Relaxed structures from a DFT study of these cases:
- Cu in place of one Si atom in the top plane of the Si-terminated MnP-type RhSi(011) surface; axes b < a < c
- Cu in place of one Si atom 1.4 Å below the Si-terminated MnP-type RhSi(011) surface; axes b < a < c
- Cu in place of one Si atom 2.6 Å below the Si-terminated MnP-type RhSi(011) surface; axes b < a < c
- Cu in place of one Si atom 4.2 Å below the Si-terminated MnP-type RhSi(011) surface; axes b < a < c

They can include metastable forms, forms that only their symmetry keeps from distorting, and reference structures, such as a clean host or a free molecule. Many lattices were held, and may come from another functional. Learned potentials proposed many of the starting structures, and made any amorphous part.

A slab (1 Cu, 32 Rh and 31 Si atoms), relaxed in rev-vdW-DF2 with the first 20 atoms held:
64
Lattice="9.0261 0 0 -2.1576 8.7645 0 0 0 23.6" pbc="T T F"
Si 0.008 1.305 5.5
Si 6.682 4.062 5.5
Si 3.442 5.688 5.5
Si 1.09 8.444 5.5
Rh -0.078 3.615 6.226
Rh 4.418 3.594 6.226
Rh -1.174 7.976 6.226
Rh 3.356 7.998 6.226
Rh 2.271 1.739 6.491
Rh 6.801 1.761 6.491
Rh 1.209 6.143 6.491
Rh 5.705 6.121 6.491
Si 4.537 1.292 7.217
Si 2.185 4.05 7.217
Si -1.054 5.675 7.217
Si 5.619 8.432 7.217
Si 1.077 0.468 8.293
Si 7.751 3.225 8.293
Si 4.511 4.85 8.293
Si 2.159 7.607 8.293
Rh -0.096 7.117 9.049
Rh 4.46 7.151 9.049
Rh 5.501 2.735 9.05
Rh 1.019 2.768 9.061
Rh 3.343 0.877 9.27
Rh 7.899 0.925 9.277
Rh 2.308 5.307 9.279
Rh 6.785 5.261 9.294
Si 5.638 0.45 9.975
Si 3.261 3.184 10
Si 0.045 4.828 9.998
Si 6.699 7.581 10.015
Si -0.205 2.383 11.111
Si 5.579 4.031 11.096
Si 3.23 6.778 11.094
Si -0.021 8.398 11.099
Rh 2.058 1.947 11.839
Rh 6.542 1.924 11.805
Rh 0.954 6.3 11.801
Rh 5.489 6.342 11.837
Rh 4.403 0.061 11.972
Rh 8.947 0.102 12.038
Rh 7.836 4.44 12.019
Rh 3.345 4.496 12.013
Si 4.312 2.373 12.746
Si 1.101 3.992 12.806
Si -1.258 6.765 12.777
Si 4.501 8.406 12.798
Si 6.731 3.16 13.935
Si 1.218 7.511 13.923
Si 4.33 5.825 13.956
Si 0.962 1.531 14.075
Rh 3.3 1.027 14.444
Rh 7.664 0.982 14.547
Rh 2.042 5.374 14.497
Rh 6.691 5.508 14.526
Rh -0.135 3.571 14.738
Rh 4.537 3.558 14.728
Rh -1.044 7.97 14.789
Rh 3.432 7.916 14.862
Si 5.707 7.497 15.32
Si 5.439 1.483 15.389
Si -0.091 5.852 15.391
Cu 2.184 3.027 15.629

A slab (1 Cu, 32 Rh and 31 Si atoms), relaxed in rev-vdW-DF2 with the first 20 atoms held:
64
Lattice="9.0261 0 0 -2.1576 8.7645 0 0 0 23.6" pbc="T T F"
Si 0.008 1.305 5.5
Si 6.682 4.062 5.5
Si 3.442 5.688 5.5
Si 1.09 8.444 5.5
Rh -0.078 3.615 6.226
Rh 4.418 3.594 6.226
Rh -1.174 7.976 6.226
Rh 3.356 7.998 6.226
Rh 2.271 1.739 6.491
Rh 6.801 1.761 6.491
Rh 1.209 6.143 6.491
Rh 5.705 6.121 6.491
Si 4.537 1.292 7.217
Si 2.185 4.05 7.217
Si -1.054 5.675 7.217
Si 5.619 8.432 7.217
Si 1.077 0.468 8.293
Si 7.751 3.225 8.293
Si 4.511 4.85 8.293
Si 2.159 7.607 8.293
Rh 1.008 2.779 9.044
Rh 5.504 2.733 9.061
Rh -0.096 7.112 9.054
Rh 4.45 7.151 9.055
Rh 3.35 0.872 9.251
Rh 7.895 0.926 9.274
Rh 2.302 5.311 9.274
Rh 6.782 5.251 9.284
Si 5.632 0.451 10.001
Si 3.278 3.197 9.98
Si 0.039 4.829 10.008
Si 6.693 7.557 9.985
Si -0.205 2.385 11.129
Si 5.586 4.014 11.119
Si 3.232 6.767 11.109
Si -0.016 8.401 11.107
Rh 2.112 1.971 11.697
Rh 6.547 1.917 11.841
Rh 0.955 6.302 11.817
Rh 5.497 6.329 11.836
Rh 8.92 0.104 11.943
Rh 4.398 0.058 12.013
Rh 7.847 4.446 12.042
Rh 3.357 4.485 12.017
Si 4.29 2.357 12.792
Si 1.096 3.966 12.789
Si -1.27 6.809 12.807
Si 4.516 8.384 12.811
Cu 0.94 1.427 13.883
Si 1.226 7.479 13.94
Si 6.758 3.142 13.956
Si 4.37 5.792 13.968
Rh 6.697 5.462 14.537
Rh 7.609 0.947 14.589
Rh 3.367 1.013 14.587
Rh 2.108 5.283 14.555
Rh 4.516 3.536 14.824
Rh -0.077 3.556 14.819
Rh 3.425 7.844 14.85
Rh -0.972 7.873 14.905
Si 2.197 2.974 15.2
Si 5.728 7.472 15.333
Si 5.491 1.432 15.395
Si -0.069 5.8 15.377

A slab (1 Cu, 32 Rh and 31 Si atoms), relaxed in rev-vdW-DF2 with the first 20 atoms held:
64
Lattice="9.0261 0 0 -2.1576 8.7645 0 0 0 23.6" pbc="T T F"
Si 0.008 1.305 5.5
Si 6.682 4.062 5.5
Si 3.442 5.688 5.5
Si 1.09 8.444 5.5
Rh -0.078 3.615 6.226
Rh 4.418 3.594 6.226
Rh -1.174 7.976 6.226
Rh 3.356 7.998 6.226
Rh 2.271 1.739 6.491
Rh 6.801 1.761 6.491
Rh 1.209 6.143 6.491
Rh 5.705 6.121 6.491
Si 4.537 1.292 7.217
Si 2.185 4.05 7.217
Si -1.054 5.675 7.217
Si 5.619 8.432 7.217
Si 1.077 0.468 8.293
Si 7.751 3.225 8.293
Si 4.511 4.85 8.293
Si 2.159 7.607 8.293
Rh 4.454 7.156 9.041
Rh 5.506 2.733 9.06
Rh 1.012 2.774 9.056
Rh -0.094 7.119 9.064
Rh 3.349 0.875 9.256
Rh 7.896 0.928 9.273
Rh 2.308 5.308 9.263
Rh 6.783 5.26 9.29
Si 5.632 0.45 9.99
Si 3.259 3.179 9.995
Si 0.04 4.825 9.99
Si 6.692 7.579 10.007
Si -0.188 2.368 11.146
Si 5.591 4.02 11.1
Si 3.24 6.779 11.089
Si -0.015 8.419 11.124
Rh 6.557 1.909 11.822
Rh 2.106 1.98 11.787
Rh 0.97 6.295 11.778
Rh 5.499 6.335 11.828
Rh 4.392 0.067 12.008
Rh 8.949 0.099 11.98
Rh 7.84 4.45 12.027
Rh 3.374 4.497 11.99
Si 1.124 3.994 12.72
Si 4.296 2.372 12.766
Si -1.259 6.793 12.784
Si 4.525 8.389 12.776
Si 6.721 3.167 13.917
Si 1.22 7.496 13.894
Si 4.384 5.827 13.958
Rh 3.243 1.05 14.528
Rh 2.11 5.316 14.509
Rh 6.691 5.467 14.533
Rh 7.586 1.022 14.557
Rh -0.068 3.522 14.673
Rh 4.497 3.561 14.79
Rh 3.418 7.879 14.811
Rh -0.937 7.831 14.885
Si 2.211 3.055 15.185
Si 5.413 1.438 15.334
Si -0.066 5.749 15.33
Si 5.767 7.547 15.286
Cu 0.781 1.35 15.727

A slab (1 Cu, 32 Rh and 31 Si atoms), relaxed in rev-vdW-DF2 with the first 20 atoms held:
64
Lattice="9.0261 0 0 -2.1576 8.7645 0 0 0 23.6" pbc="T T F"
Si 0.008 1.305 5.5
Si 6.682 4.062 5.5
Si 3.442 5.688 5.5
Si 1.09 8.444 5.5
Rh -0.078 3.615 6.226
Rh 4.418 3.594 6.226
Rh -1.174 7.976 6.226
Rh 3.356 7.998 6.226
Rh 2.271 1.739 6.491
Rh 6.801 1.761 6.491
Rh 1.209 6.143 6.491
Rh 5.705 6.121 6.491
Si 4.537 1.292 7.217
Si 2.185 4.05 7.217
Si -1.054 5.675 7.217
Si 5.619 8.432 7.217
Si 1.077 0.468 8.293
Si 7.751 3.225 8.293
Si 4.511 4.85 8.293
Si 2.159 7.607 8.293
Rh 1.023 2.78 9.033
Rh 5.5 2.735 9.081
Rh -0.09 7.111 9.061
Rh 4.451 7.156 9.057
Rh 7.899 0.927 9.249
Rh 3.345 0.881 9.286
Rh 6.774 5.248 9.278
Rh 2.303 5.31 9.268
Si 5.631 0.456 10.003
Si 3.281 3.183 10.04
Si 0.036 4.833 9.982
Si 6.698 7.567 9.985
Si -0.213 2.391 11.064
Si 3.182 6.779 11.085
Si -0.011 8.435 11.097
Si 5.528 3.987 11.177
Rh 6.62 1.889 11.739
Rh 1.997 2.002 11.756
Rh 0.897 6.311 11.806
Rh 5.474 6.344 11.792
Rh 4.395 0.012 12.014
Rh 8.953 0.086 11.996
Rh 7.816 4.445 11.996
Rh 3.287 4.577 11.99
Si 4.523 8.404 12.716
Cu 4.383 2.429 12.829
Si 1.066 4.018 12.759
Si -1.304 6.761 12.76
Si 0.915 1.482 13.908
Si 6.668 3.197 13.891
Si 4.302 5.798 13.929
Si 1.125 7.583 13.941
Rh 7.643 1 14.459
Rh 2.023 5.386 14.51
Rh 6.651 5.496 14.519
Rh 3.173 1.092 14.66
Rh -0.098 3.569 14.746
Rh 3.365 7.948 14.712
Rh -1.134 7.987 14.783
Rh 4.437 3.666 15.003
Si 5.415 1.517 15.174
Si 2.185 3.128 15.332
Si -0.166 5.881 15.317
Si 5.622 7.511 15.272

A slab (1 Cu, 32 Rh and 31 Si atoms), relaxed in rev-vdW-DF2 with the first 20 atoms held:
64
Lattice="9.0261 0 0 -2.1576 8.7645 0 0 0 23.6" pbc="T T F"
Si 0.008 1.305 5.5
Si 6.682 4.062 5.5
Si 3.442 5.688 5.5
Si 1.09 8.444 5.5
Rh -0.078 3.615 6.226
Rh 4.418 3.594 6.226
Rh -1.174 7.976 6.226
Rh 3.356 7.998 6.226
Rh 2.271 1.739 6.491
Rh 6.801 1.761 6.491
Rh 1.209 6.143 6.491
Rh 5.705 6.121 6.491
Si 4.537 1.292 7.217
Si 2.185 4.05 7.217
Si -1.054 5.675 7.217
Si 5.619 8.432 7.217
Si 1.077 0.468 8.293
Si 7.751 3.225 8.293
Si 4.511 4.85 8.293
Si 2.159 7.607 8.293
Rh 5.486 2.687 8.958
Rh -0.102 7.12 9.049
Rh 1.025 2.777 9.062
Rh 4.447 7.15 9.071
Rh 6.762 5.259 9.184
Rh 3.32 0.884 9.272
Rh 7.897 0.923 9.269
Rh 2.297 5.301 9.291
Si 5.623 0.469 9.973
Si 3.323 3.211 10.038
Si -0.006 4.839 9.988
Si 6.679 7.544 9.997
Si -0.259 2.42 11.067
Cu 5.454 4.068 11.085
Si 3.153 6.794 11.088
Si -0.063 8.464 11.076
Rh 6.537 1.88 11.768
Rh 2.005 2.011 11.804
Rh 0.869 6.364 11.766
Rh 5.403 6.463 11.845
Rh 4.343 0.092 11.974
Rh 8.923 0.146 12
Rh 7.836 4.439 12.035
Rh 3.185 4.57 12.069
Si 4.308 2.439 12.631
Si -1.337 6.773 12.731
Si 1.011 4.07 12.809
Si 4.461 8.458 12.768
Si 0.846 1.483 13.932
Si 6.709 3.193 13.858
Si 4.249 5.882 13.923
Si 1.107 7.557 13.916
Rh 3.195 1.132 14.445
Rh 7.61 1.003 14.546
Rh 6.609 5.506 14.486
Rh 2.003 5.388 14.625
Rh 4.432 3.619 14.664
Rh -1.163 7.991 14.749
Rh -0.112 3.568 14.809
Rh 3.318 7.972 14.785
Si 5.407 1.535 15.254
Si 2.183 3.11 15.305
Si -0.204 5.895 15.311
Si 5.596 7.513 15.306
